Relaxed crystal structures

NbGaAl2 (I-4m2), relaxed in r2SCAN:
{"group": "I-4m2", "cell": {"a": 3.81, "c": 8.599}, "sites": [["Nb", "2a", 0, 0, 0], ["Ga", "2c", 0, 0.5, 0.25], ["Al", "2b", 0, 0, 0.5], ["Al", "2d", 0, 0.5, 0.75]]}

Ir2BeGa (Fm-3m), no spin, relaxed in r2SCAN:
{"group": "Fm-3m", "cell": {"a": 5.836}, "sites": [["Ga", "4a", 0, 0, 0], ["Be", "4b", 0.5, 0.5, 0.5], ["Ir", "8c", 0.25, 0.25, 0.25]]}

Ir2WGa (Pmmn), no spin, relaxed in r2SCAN:
{"group": "Pmmn", "origin": 2, "cell": {"a": 4.506, "b": 5.459, "c": 4.746}, "sites": [["W", "2a", 0.25, 0.25, 0.3286], ["Ga", "2b", 0.25, 0.75, 0.3081], ["Ir", "4e", 0.25, -0.0013, 0.8119]]}

VRe2Ga (P4/mmm), no spin, relaxed in r2SCAN:
{"group": "P4/mmm", "cell": {"a": 3.113, "c": 5.786}, "sites": [["Ga", "1a", 0, 0, 0], ["V", "1b", 0, 0, 0.5], ["Re", "2h", 0.5, 0.5, 0.2535]]}
